Relaxed structures from a DFT study of an O vacancy holding one H in amorphous In-Ga-Zn oxide (In:Ga:Zn = 2:3:1)

They can include metastable forms and reference structures, such as a clean host or a free molecule. Learned potentials proposed many of the starting structures, and made any amorphous part.

A periodic cell (Ga36HIn24O101Zn12, charge +1), relaxed in r2SCAN:
174
Lattice="12.9451 0 0 0 12.9451 0 0 0 12.9451" pbc="T T T"
O 11.795 5.117 0.028
Ga 3.458 9.174 0.071
O 10.265 9.18 0.079
In 0.088 3.328 0.161
In 2.842 5.69 0.234
O 0.446 1.237 0.264
Ga 12.725 6.724 0.4
O 5.609 0.118 0.473
O 0.735 11.495 0.533
O 7.026 3.432 0.602
In 7.669 0.283 0.667
Zn 5.214 3.306 0.923
O 6.439 6.45 0.906
O 9.262 1.762 0.963
O 1.712 4.085 1.081
O 1.374 6.858 1.419
O 12.901 9.204 1.413
In 1.994 0.68 1.513
O 6.904 9.273 1.458
In 8.102 7.57 1.638
O 3.897 2.136 1.672
O 4.183 4.818 1.664
In 11.115 1.132 1.761
O 11.534 7.028 1.815
Ga 10.983 8.866 1.813
O 8.865 5.33 1.852
O 3.086 9.374 1.932
Ga 8.018 2.796 2.05
O 11.868 3.05 1.973
O 8.374 11.774 2.003
In 10.887 5.021 2.239
Ga 12.847 11.171 2.215
O 11.054 10.731 2.287
In 5.142 0.536 2.521
O 7.055 1.312 2.509
Ga 2.855 3.555 2.459
Ga 1.419 8.653 2.494
O 12.771 0.049 2.703
Zn 5.511 5.934 2.688
Ga 7.113 10.587 2.703
O 9.517 8.444 2.883
O 3.149 12.525 2.876
Ga 3.705 10.707 3.11
O 5.464 11.343 3.087
O 1.811 2.083 3.233
Zn 0.876 5.91 3.232
O 1.065 10.376 3.398
O 9.003 3.389 3.521
O 6.472 4.237 3.466
Zn 0.1 3.041 3.624
In 9.711 11.706 3.622
O 10.386 0.777 3.707
Ga 8.195 5.15 3.703
O 7.288 6.809 3.672
O 2.283 4.711 3.839
O 12.286 4.851 3.835
O 1.009 7.68 3.987
O 8.202 10.406 4.242
O 4.594 6.58 4.327
O 4.859 1.636 4.426
O 9.77 5.934 4.522
Ga 12.36 0.191 4.563
Ga 9.56 7.791 4.597
In 2.797 0.855 4.784
Ga 5.631 3.331 4.796
O 3.258 10.226 4.882
In 9.224 1.954 5.044
O 12.547 1.916 5.147
Ga 3.35 5.507 5.101
O 11.273 11.739 5.08
Ga 1.483 10.755 5.183
O 11.073 8.628 5.323
O 1.115 12.55 5.259
O 7.953 0.359 5.428
Ga 12.889 8.049 5.432
O 5.872 9.274 5.437
In 6.152 7.184 5.572
O 4.342 4.123 5.831
In 11.282 5.035 5.797
Ga 7.566 9.936 5.882
O 8.323 8.1 6.001
O 4.159 12.487 5.999
In 5.95 0.715 6.134
O 6.831 2.795 6.133
Ga 4.687 10.603 6.1
O 0.426 9.667 6.228
O 10.07 3.364 6.287
O 12.712 6.509 6.317
O 2.484 6.262 6.546
In 11.314 10.359 6.534
O 2.353 1.961 6.604
O 6.585 11.438 6.572
Ga 0.523 2.323 6.702
O 7.375 5.565 6.689
O 0.015 4.058 6.883
O 9.124 10.634 7.107
Ga 8.396 12.491 7.065
O 9.892 0.612 7.325
Ga 8.549 6.78 7.437
Ga 1.013 5.52 7.457
Zn 3.651 3.376 7.557
Ga 6.808 4.014 7.563
O 10.245 6.1 7.559
O 5.383 7.368 7.594
Zn 3.131 0.395 7.721
O 4.878 1.448 7.849
Zn 3.551 7.078 7.857
O 4.495 10.235 7.966
O 2.039 11.805 8
O 12.794 1.384 8.131
In 9.947 2.616 8.188
O 11.787 11.245 8.443
O 7.3 0.071 8.502
O 5.241 4.296 8.531
Zn 5.822 11.565 8.468
O 2.283 4.468 8.611
Zn 0.441 12.539 8.565
O 8.035 3.264 8.812
O 7.993 7.857 8.794
Ga 11.376 5.903 8.982
O 0.216 6.317 8.988
Zn 10.503 12.674 8.967
In 8.907 9.692 9.089
In 5.925 8.501 9.215
In 2.701 10.2 9.213
O 11.248 4.019 9.398
O 3.149 8.045 9.437
O 0.707 9.34 9.463
O 6.973 10.36 9.511
Ga 4.991 1.37 9.694
O 3.15 1.453 9.71
Ga 12.031 9.999 9.836
O 10.462 1.4 9.889
In 12.419 2.264 9.98
O 10.578 8.863 10.047
O 9.556 11.453 10.2
Ga 2.124 4.446 10.424
Ga 5.23 4.415 10.362
In 1.283 7.584 10.434
In 7.573 12.3 10.457
O 5.39 12.672 10.504
O 0.463 0.291 10.617
Ga 7.763 2.743 10.588
O 10.633 6.207 10.646
H 3.181 11.138 10.621
O 5.904 2.672 10.679
Ga 2.066 1.206 11.125
O 1.202 2.941 11.085
O 6.322 5.587 11.236
Ga 10.716 4.488 11.33
O 6.164 8.491 11.303
O 3.716 4.468 11.373
O 8.102 1.136 11.462
O 8.938 3.897 11.477
O 1.438 5.809 11.537
O 12.138 10.816 11.521
Ga 10.396 7.773 11.68
O 11.459 2.826 11.834
Zn 9.981 1.55 11.918
O 12.425 7.933 11.958
O 1.915 9.071 12.044
Ga 5.687 7.025 12.246
Ga 4.499 12.303 12.161
In 9.962 11.064 12.332
O 7.85 11.393 12.339
Ga 12.766 12.608 12.274
O 2.93 0.312 12.469
O 8.917 7.03 12.605
Ga 0.309 9.708 12.595
Zn 6.534 9.929 12.6
O 4.628 10.532 12.682
In 7.892 5.188 12.762
O 3.981 7.406 12.784
O 10.956 12.883 12.816

A periodic cell (Ga36HIn24O101Zn12, charge +1), relaxed in HSE06:
174
Lattice="12.9451 0 0 0 12.9451 0 0 0 12.9451" pbc="T T T"
O 11.812 5.107 0.026
Ga 3.45 9.168 0.059
O 10.265 9.193 0.069
O 0.503 1.238 0.25
In 0.086 3.312 0.16
In 2.829 5.693 0.226
Ga 12.73 6.726 0.386
O 5.612 0.093 0.491
O 0.719 11.482 0.519
O 7.035 3.456 0.626
In 7.666 0.269 0.672
Zn 5.221 3.33 0.943
O 6.455 6.449 0.925
O 9.251 1.745 0.963
O 1.714 4.077 1.061
O 1.369 6.853 1.409
O 12.897 9.196 1.397
In 2.057 0.734 1.492
O 6.927 9.275 1.471
O 3.903 2.147 1.68
O 4.172 4.834 1.66
In 8.104 7.568 1.658
In 11.081 1.128 1.781
O 11.535 7.024 1.792
Ga 10.983 8.859 1.797
O 8.889 5.312 1.866
O 3.08 9.379 1.919
O 11.857 3.032 1.956
O 8.37 11.784 2.016
Ga 8.023 2.785 2.051
In 10.907 5.024 2.199
Ga 12.846 11.181 2.197
O 11.064 10.71 2.298
In 5.147 0.538 2.529
O 7.041 1.314 2.487
Ga 2.85 3.578 2.453
Ga 1.411 8.659 2.475
O 12.729 0.05 2.694
Zn 5.512 5.934 2.709
Ga 7.114 10.596 2.708
O 9.534 8.422 2.887
O 3.156 12.54 2.856
Ga 3.7 10.717 3.088
O 5.459 11.343 3.072
O 1.82 2.096 3.226
Zn 0.865 5.922 3.242
O 1.068 10.386 3.369
O 8.97 3.369 3.539
O 6.461 4.253 3.493
Zn 0.086 3.028 3.612
In 9.728 11.686 3.607
O 10.349 0.763 3.709
Ga 8.204 5.142 3.704
O 7.305 6.806 3.681
O 2.293 4.741 3.828
O 12.269 4.843 3.81
O 0.98 7.701 3.97
O 8.209 10.417 4.241
O 4.858 1.647 4.423
O 4.613 6.579 4.364
Ga 12.375 0.178 4.555
O 9.757 5.928 4.559
Ga 9.561 7.782 4.605
In 2.8 0.863 4.774
Ga 5.618 3.344 4.814
O 3.259 10.239 4.857
In 9.229 1.945 5.051
O 12.555 1.9 5.139
Ga 3.347 5.516 5.112
O 11.272 11.746 5.079
Ga 1.483 10.749 5.151
O 1.13 12.543 5.225
Ga 12.875 8.053 5.428
O 11.061 8.629 5.35
O 5.875 9.281 5.435
O 7.919 0.406 5.463
In 6.169 7.2 5.583
O 4.308 4.115 5.832
In 11.286 5.025 5.79
Ga 7.567 9.944 5.875
O 8.319 8.103 6.004
O 4.166 12.499 5.969
In 5.931 0.737 6.14
Ga 4.681 10.615 6.081
O 6.791 2.817 6.162
O 0.418 9.678 6.199
O 10.091 3.341 6.29
O 12.719 6.499 6.285
In 11.315 10.372 6.526
O 2.343 1.948 6.592
O 2.491 6.274 6.557
O 6.6 11.439 6.568
Ga 0.519 2.32 6.698
O 7.364 5.581 6.722
O 0.026 4.061 6.857
O 9.127 10.638 7.109
Ga 8.368 12.492 7.07
O 9.862 0.613 7.336
Ga 8.572 6.776 7.43
Ga 1.013 5.524 7.45
Zn 3.641 3.381 7.567
Ga 6.805 4.024 7.585
O 10.259 6.088 7.557
O 5.408 7.406 7.617
Zn 3.126 0.389 7.71
Zn 3.567 7.131 7.843
O 4.873 1.418 7.865
O 4.456 10.273 7.924
O 2.023 11.82 8.021
O 12.797 1.398 8.137
In 9.939 2.61 8.19
O 11.773 11.238 8.438
O 7.29 0.037 8.525
Zn 5.832 11.519 8.459
O 5.242 4.297 8.552
O 2.265 4.461 8.611
Zn 0.427 12.546 8.586
O 8.041 3.262 8.82
O 8.053 7.848 8.803
Ga 11.374 5.892 8.987
O 0.205 6.323 8.971
Zn 10.488 12.675 8.964
In 8.922 9.707 9.073
In 2.699 10.202 9.195
In 6.019 8.437 9.258
O 11.243 4.013 9.402
O 3.107 8.06 9.42
O 0.697 9.349 9.468
O 6.981 10.325 9.514
Ga 4.989 1.352 9.707
O 3.157 1.465 9.733
Ga 12.023 9.998 9.835
O 10.471 1.406 9.883
In 12.416 2.268 9.979
O 10.566 8.876 10.057
O 9.543 11.456 10.197
Ga 2.121 4.447 10.421
Ga 5.229 4.4 10.381
In 1.274 7.591 10.414
In 7.564 12.291 10.467
O 5.395 12.665 10.525
O 0.458 0.302 10.627
Ga 7.767 2.74 10.594
H 3.177 11.108 10.619
O 5.912 2.663 10.674
O 10.636 6.201 10.65
Ga 2.061 1.211 11.133
O 1.192 2.947 11.074
Ga 10.713 4.481 11.326
O 6.313 5.572 11.264
O 6.188 8.458 11.326
O 3.707 4.469 11.371
O 8.108 1.13 11.458
O 8.934 3.902 11.484
O 1.449 5.826 11.518
O 12.133 10.82 11.512
Ga 10.395 7.773 11.681
O 11.46 2.825 11.833
Zn 9.987 1.539 11.917
O 12.415 7.93 11.95
O 1.905 9.058 12.048
Ga 4.508 12.292 12.17
Ga 5.686 7.007 12.276
In 9.975 11.066 12.304
O 7.867 11.393 12.341
Ga 12.773 12.617 12.285
O 2.947 0.311 12.461
O 8.934 7.023 12.634
Ga 0.302 9.708 12.584
Zn 6.543 9.921 12.614
O 4.63 10.514 12.663
In 7.904 5.193 12.775
O 3.982 7.4 12.795
O 10.965 12.88 12.827

A periodic cell (Ga36HIn24O101Zn12, charge +1), relaxed in r2SCAN:
174
Lattice="12.9451 0 0 0 12.9451 0 0 0 12.9451" pbc="T T T"
O 11.774 5.174 0.079
In 0.06 3.374 0.2
In 2.847 5.711 0.235
O 0.364 1.266 0.32
O 10.254 9.181 0.296
O 5.673 0.127 0.481
Ga 12.718 6.77 0.465
In 7.75 0.25 0.627
O 7.052 3.415 0.609
O 0.753 11.554 0.552
O 9.298 1.767 0.941
Zn 5.25 3.362 0.974
O 6.432 6.451 0.962
O 1.716 4.097 1.089
O 1.405 6.881 1.423
O 12.941 9.23 1.407
O 6.868 9.293 1.429
In 1.929 0.63 1.52
In 11.151 1.117 1.729
O 3.95 2.168 1.697
O 4.183 4.858 1.67
In 8.094 7.607 1.675
O 3.121 9.413 1.845
O 8.879 5.33 1.879
O 11.607 7.047 1.949
Ga 8.062 2.766 2.046
O 11.846 3.066 2.005
Ga 11.009 8.882 1.958
O 8.45 11.757 1.959
Ga 12.868 11.158 2.214
In 10.894 5.049 2.317
In 5.189 0.577 2.522
O 7.132 1.269 2.507
Ga 2.871 3.554 2.452
Ga 1.479 8.654 2.456
O 11.129 10.686 2.523
Ga 7.149 10.62 2.647
O 12.801 0.038 2.725
Zn 5.517 5.937 2.736
O 3.181 12.545 2.834
O 9.49 8.431 2.94
Ga 3.757 10.74 3
O 5.501 11.376 3.037
O 1.826 2.074 3.227
Zn 0.921 5.92 3.247
O 1.111 10.365 3.369
O 9.024 3.388 3.525
O 6.479 4.21 3.47
Zn 0.115 3.032 3.596
O 10.441 0.775 3.708
Ga 8.201 5.141 3.707
O 7.288 6.784 3.697
In 9.708 11.735 3.668
O 2.314 4.691 3.849
O 12.348 4.849 3.872
O 1.197 7.684 3.991
O 8.173 10.452 4.204
O 4.625 6.582 4.373
O 4.927 1.604 4.458
O 9.819 5.901 4.517
Ga 12.378 0.175 4.577
Ga 9.674 7.766 4.62
In 2.83 0.875 4.774
Ga 5.667 3.308 4.822
O 3.33 10.249 4.763
In 9.286 1.982 5.04
O 12.559 1.922 5.142
Ga 3.378 5.493 5.109
O 11.287 8.621 5.089
Ga 1.561 10.777 5.097
O 11.256 11.792 5.217
O 1.139 12.547 5.261
Ga 0.121 8.047 5.424
O 8.045 0.397 5.503
O 5.926 9.221 5.493
In 6.212 7.17 5.599
O 4.374 4.113 5.849
In 11.338 5.041 5.819
Ga 7.551 10.037 5.857
O 8.464 8.123 6.014
Ga 4.683 10.635 5.993
O 3.996 12.559 6.062
In 5.967 0.703 6.227
O 6.853 2.806 6.179
O 10.133 3.349 6.326
O 12.777 6.538 6.324
O 0.697 9.651 6.302
O 6.344 11.501 6.405
In 11.331 10.232 6.458
O 2.369 1.991 6.614
Ga 0.601 2.418 6.608
O 2.539 6.258 6.554
O 7.422 5.576 6.676
O 0.054 4.096 6.933
O 8.955 10.761 6.968
Ga 8.577 12.602 7.121
O 10.1 0.657 7.426
Ga 8.645 6.779 7.391
Ga 1.054 5.578 7.483
O 10.298 6.018 7.545
H 11.907 1.109 7.65
Zn 3.693 3.36 7.581
Ga 6.804 4.054 7.576
Zn 3.064 0.375 7.738
O 5.48 7.331 7.694
O 4.286 10.265 7.802
O 4.842 1.535 7.855
O 12.764 1.421 8.03
Zn 3.708 6.809 7.951
O 11.001 9.34 8.206
In 9.904 2.688 8.26
O 7.24 0.057 8.37
In 2.33 9.857 8.441
Zn 5.783 11.407 8.356
O 1.968 11.895 8.394
O 5.249 4.393 8.553
O 2.354 4.546 8.63
O 8.185 7.767 8.843
O 7.998 3.287 8.851
In 9.028 9.684 8.937
Zn 0.228 12.263 8.916
Ga 11.375 5.936 9.013
O 0.213 6.305 9.019
Zn 10.799 12.586 9.053
O 2.898 7.973 9.23
In 6.196 8.322 9.309
O 11.241 4.05 9.443
O 6.995 10.291 9.362
O 0.581 9.398 9.513
Ga 4.971 1.39 9.684
O 3.137 1.534 9.72
Ga 11.853 10.084 9.715
O 10.518 1.407 9.899
In 12.403 2.319 10.046
O 9.48 11.579 10.004
Ga 5.226 4.436 10.393
Ga 2.12 4.511 10.436
In 7.537 12.31 10.35
In 1.192 7.626 10.459
O 5.346 12.673 10.466
Ga 7.741 2.776 10.644
O 10.277 9.223 10.633
O 0.46 0.415 10.684
O 5.881 2.688 10.688
O 10.639 6.287 10.676
Ga 2.081 1.279 11.146
O 1.189 3.005 11.092
O 6.319 5.61 11.268
O 8.098 1.134 11.419
O 3.708 4.499 11.394
Ga 10.698 4.557 11.376
O 6.241 8.471 11.36
O 8.921 3.955 11.476
O 12.167 10.857 11.516
O 1.433 5.851 11.557
Ga 10.349 7.807 11.83
Zn 10.001 1.505 11.89
O 11.422 2.883 11.882
O 12.417 7.952 12.008
O 1.911 9.154 11.974
In 9.96 10.9 12.122
O 7.864 11.39 12.238
Ga 4.546 12.391 12.181
Ga 5.697 7.031 12.312
Ga 12.716 12.616 12.287
O 2.935 0.341 12.467
O 4.602 10.57 12.489
Ga 0.289 9.725 12.569
Zn 6.539 9.977 12.574
O 8.887 7.025 12.679
O 3.97 7.44 12.729
In 7.891 5.192 12.819
O 10.9 12.826 12.799
Ga 3.455 9.215 12.929

A periodic cell (Ga36HIn24O101Zn12, charge +1), relaxed in HSE06:
174
Lattice="12.9451 0 0 0 12.9451 0 0 0 12.9451" pbc="T T T"
O 11.79 5.169 0.078
In 0.056 3.364 0.209
In 2.839 5.707 0.221
O 0.399 1.271 0.327
O 10.269 9.194 0.268
Ga 12.722 6.773 0.449
O 5.67 0.094 0.502
O 0.75 11.551 0.54
In 7.738 0.232 0.631
O 7.057 3.436 0.633
O 9.286 1.736 0.942
Zn 5.253 3.374 0.995
O 6.439 6.448 0.971
O 1.707 4.103 1.091
O 1.406 6.88 1.397
O 12.942 9.226 1.382
O 6.872 9.297 1.432
In 1.956 0.656 1.519
In 11.131 1.11 1.739
O 3.95 2.175 1.713
O 4.172 4.869 1.662
In 8.079 7.608 1.671
O 3.129 9.406 1.829
O 8.895 5.304 1.878
O 11.607 7.048 1.923
Ga 11.003 8.872 1.933
Ga 8.066 2.744 2.037
O 11.826 3.053 1.993
O 8.435 11.758 1.97
Ga 12.87 11.158 2.192
In 10.905 5.06 2.289
Ga 1.478 8.653 2.422
In 5.182 0.574 2.53
O 7.109 1.265 2.484
Ga 2.867 3.568 2.451
O 11.145 10.657 2.532
Ga 7.131 10.624 2.648
O 12.768 0.03 2.719
Zn 5.51 5.935 2.757
O 3.177 12.553 2.827
O 9.486 8.412 2.914
Ga 3.733 10.74 2.994
O 5.481 11.369 3.03
O 1.826 2.081 3.227
Zn 0.93 5.915 3.237
O 1.151 10.383 3.312
O 8.982 3.36 3.532
O 6.455 4.225 3.501
Zn 0.093 3.016 3.587
In 9.715 11.707 3.643
O 10.408 0.756 3.698
Ga 8.196 5.123 3.692
O 7.307 6.78 3.697
O 2.337 4.715 3.846
O 12.338 4.845 3.841
O 1.167 7.694 3.953
O 8.168 10.453 4.196
O 4.651 6.575 4.419
O 4.92 1.602 4.461
O 9.805 5.878 4.518
Ga 12.371 0.154 4.572
Ga 9.628 7.739 4.596
In 2.814 0.872 4.768
Ga 5.645 3.311 4.841
O 3.318 10.249 4.759
In 9.297 1.971 5.035
O 12.559 1.898 5.134
Ga 3.384 5.497 5.133
O 11.235 8.58 5.082
Ga 1.542 10.756 5.061
O 11.226 11.793 5.21
O 1.131 12.527 5.242
Ga 0.077 8.027 5.378
O 8.026 0.439 5.54
O 5.917 9.232 5.515
In 6.242 7.188 5.611
In 11.338 5.034 5.802
Ga 7.531 10.066 5.846
O 4.332 4.089 5.857
O 8.439 8.1 6.004
Ga 4.661 10.652 5.991
O 3.976 12.562 6.037
In 5.948 0.715 6.225
O 6.807 2.813 6.207
O 0.59 9.659 6.194
O 10.147 3.33 6.319
O 12.789 6.515 6.282
In 11.354 10.207 6.407
O 6.322 11.527 6.375
O 2.348 1.964 6.608
Ga 0.587 2.407 6.605
O 2.55 6.268 6.58
O 7.411 5.584 6.715
O 0.056 4.093 6.895
O 8.913 10.765 6.968
Ga 8.572 12.609 7.127
O 10.094 0.655 7.441
Ga 8.664 6.773 7.385
Ga 1.052 5.567 7.473
O 10.313 6.009 7.537
Zn 3.677 3.357 7.604
Ga 6.803 4.053 7.597
Zn 3.083 0.37 7.719
H 11.896 1.108 7.666
O 5.507 7.374 7.72
O 4.289 10.307 7.806
O 4.831 1.484 7.878
Zn 3.703 6.962 7.911
O 12.747 1.433 8.038
O 11.004 9.408 8.184
In 9.914 2.687 8.253
Zn 5.841 11.38 8.335
O 7.244 0.023 8.392
O 2.028 11.937 8.522
O 5.252 4.367 8.574
O 2.3 4.498 8.626
In 2.44 9.941 8.666
O 8.246 7.767 8.842
O 8.018 3.279 8.851
In 9.047 9.702 8.922
Zn 0.254 12.288 8.946
Ga 11.376 5.923 9.012
O 0.206 6.324 8.991
Zn 10.791 12.599 9.063
O 2.929 8.014 9.296
In 6.279 8.28 9.346
O 11.247 4.046 9.445
O 7.018 10.264 9.375
O 0.595 9.4 9.5
Ga 4.975 1.387 9.709
Ga 11.87 10.1 9.699
O 3.165 1.622 9.784
O 10.523 1.428 9.899
O 9.481 11.579 10.015
In 12.402 2.324 10.06
Ga 5.231 4.423 10.407
Ga 2.125 4.496 10.432
In 1.176 7.62 10.442
In 7.541 12.306 10.365
O 5.358 12.682 10.497
Ga 7.76 2.772 10.642
O 10.298 9.222 10.611
O 0.467 0.442 10.706
O 5.907 2.688 10.69
O 10.651 6.279 10.677
O 1.173 3.017 11.109
Ga 2.087 1.302 11.17
O 6.315 5.602 11.284
O 8.106 1.13 11.418
O 3.707 4.503 11.391
Ga 10.698 4.553 11.378
O 6.258 8.446 11.379
O 8.92 3.964 11.483
O 1.45 5.859 11.531
O 12.176 10.865 11.506
Ga 10.348 7.811 11.814
Zn 10.006 1.495 11.895
O 11.422 2.885 11.89
O 12.426 7.949 11.992
O 1.916 9.171 11.95
In 9.977 10.902 12.094
O 7.883 11.388 12.24
Ga 4.546 12.384 12.19
Ga 5.691 7.017 12.327
Ga 12.727 12.626 12.296
O 2.942 0.342 12.476
O 4.599 10.557 12.456
Ga 0.291 9.727 12.551
Zn 6.542 9.975 12.574
O 8.904 7.019 12.694
O 3.969 7.433 12.734
In 7.898 5.195 12.825
O 10.917 12.825 12.808
Ga 3.455 9.208 12.916

A periodic cell (Ga36HIn24O101Zn12, charge +1), relaxed in r2SCAN:
174
Lattice="12.9451 0 0 0 12.9451 0 0 0 12.9451" pbc="T T T"
O 11.773 5.16 0.069
In 0.056 3.356 0.212
In 2.843 5.713 0.228
O 10.288 9.196 0.323
O 0.294 1.254 0.412
O 5.696 0.121 0.483
Ga 12.71 6.751 0.473
In 7.774 0.236 0.636
O 7.055 3.44 0.577
O 0.761 11.574 0.609
O 9.308 1.764 0.928
O 6.427 6.452 0.936
Zn 5.262 3.406 0.992
O 1.692 4.123 1.115
O 1.405 6.89 1.412
O 12.934 9.242 1.427
O 6.858 9.303 1.432
In 1.904 0.582 1.529
In 8.085 7.615 1.639
O 3.975 2.192 1.703
O 4.166 4.88 1.671
In 11.152 1.122 1.758
O 8.875 5.365 1.848
O 3.148 9.399 1.857
Ga 8.063 2.771 1.987
O 11.834 3.076 2.029
O 11.608 7.034 1.96
Ga 11.006 8.87 1.994
O 8.456 11.754 1.985
In 10.881 5.039 2.331
Ga 12.863 11.136 2.251
Ga 2.862 3.544 2.448
Ga 1.493 8.647 2.449
In 5.188 0.585 2.511
O 7.139 1.287 2.518
Zn 5.491 5.972 2.721
Ga 7.146 10.617 2.661
O 11.154 10.632 2.695
O 12.752 0.006 2.789
O 3.187 12.544 2.848
O 9.464 8.409 2.932
Ga 3.754 10.734 3.03
O 5.502 11.381 3.056
O 1.813 2.054 3.206
Zn 0.932 5.898 3.226
O 6.447 4.228 3.441
O 1.175 10.371 3.355
O 9 3.417 3.469
Zn 0.114 3.023 3.64
O 10.369 0.804 3.726
Ga 8.167 5.158 3.658
O 7.26 6.796 3.687
In 9.688 11.765 3.704
O 2.313 4.669 3.861
O 12.35 4.847 3.876
O 1.191 7.667 3.976
O 8.17 10.447 4.223
O 4.901 1.618 4.444
O 4.599 6.591 4.374
O 9.799 5.864 4.504
Ga 12.406 0.175 4.63
Ga 9.641 7.724 4.601
In 2.802 0.878 4.776
Ga 5.646 3.323 4.793
O 3.347 10.227 4.8
In 9.09 2.019 4.979
Ga 3.365 5.489 5.118
O 11.248 8.575 5.077
Ga 1.574 10.737 5.107
O 12.609 1.902 5.189
O 1.15 12.506 5.292
Ga 0.095 8.005 5.396
O 11.18 11.936 5.408
O 7.987 0.362 5.496
O 5.907 9.216 5.509
In 6.188 7.147 5.605
In 11.339 5 5.806
O 4.392 4.128 5.857
Ga 7.559 9.948 5.861
O 8.434 8.077 5.997
Ga 4.701 10.638 6.034
O 4.018 12.54 6.048
O 6.886 2.798 6.108
In 5.913 0.702 6.181
O 0.595 9.641 6.226
O 10.129 3.263 6.274
O 12.764 6.507 6.314
In 11.345 10.182 6.423
O 6.397 11.492 6.482
H 10.579 0.085 6.633
O 2.38 1.993 6.598
O 2.528 6.247 6.571
O 7.415 5.556 6.672
Ga 0.563 2.338 6.751
O 0.025 4.066 6.942
O 8.939 10.678 6.971
Ga 8.36 12.45 7.104
O 10.021 0.428 7.377
Ga 8.637 6.751 7.392
Ga 1.04 5.541 7.484
O 10.286 5.972 7.54
Zn 3.683 3.368 7.58
Ga 6.831 4.014 7.554
Zn 3.073 0.424 7.74
O 5.473 7.33 7.693
O 4.86 1.528 7.843
Zn 3.675 6.888 7.939
O 4.332 10.265 7.854
O 12.929 1.423 8.216
In 10.029 2.74 8.228
O 11.045 9.379 8.225
O 7.224 0.085 8.434
Zn 5.766 11.439 8.445
O 5.281 4.344 8.537
O 2.035 11.936 8.455
O 2.337 4.518 8.637
In 2.432 9.933 8.652
O 8.067 3.248 8.789
O 8.196 7.764 8.83
Zn 0.279 12.467 8.837
Ga 11.385 5.967 9.005
O 0.222 6.339 8.998
In 9.073 9.67 8.97
Zn 10.858 12.604 9.085
O 2.963 7.996 9.316
In 6.209 8.335 9.299
O 11.284 4.086 9.45
O 7.032 10.296 9.377
O 0.617 9.402 9.519
Ga 5.016 1.392 9.675
O 3.19 1.58 9.748
Ga 11.946 10.234 9.659
O 10.499 1.443 9.814
In 12.462 2.325 10.023
O 9.508 11.601 10.006
Ga 5.26 4.424 10.376
Ga 2.151 4.482 10.449
In 7.569 12.302 10.382
In 1.19 7.619 10.463
O 5.353 12.662 10.468
Ga 7.806 2.758 10.589
O 5.946 2.684 10.66
O 10.654 6.303 10.672
O 10.301 9.248 10.651
O 0.49 0.409 10.757
Ga 2.113 1.28 11.147
O 1.228 3.001 11.165
O 6.338 5.63 11.229
O 8.136 1.133 11.421
O 8.943 3.966 11.443
O 3.748 4.503 11.389
Ga 10.726 4.558 11.356
O 6.233 8.48 11.351
O 1.448 5.84 11.543
O 12.199 10.861 11.536
O 11.443 2.863 11.848
Ga 10.367 7.825 11.825
Zn 10.033 1.493 11.872
O 12.43 7.942 12.023
O 1.915 9.172 11.984
In 9.985 10.892 12.107
Ga 4.552 12.397 12.191
Ga 5.687 7.03 12.286
O 7.884 11.38 12.259
Ga 12.722 12.611 12.319
O 2.943 0.346 12.492
O 4.603 10.574 12.479
O 8.884 7.057 12.649
Ga 0.281 9.704 12.579
Zn 6.54 9.976 12.571
O 3.967 7.442 12.723
In 7.904 5.211 12.771
O 10.892 12.813 12.804
Ga 3.463 9.217 12.938
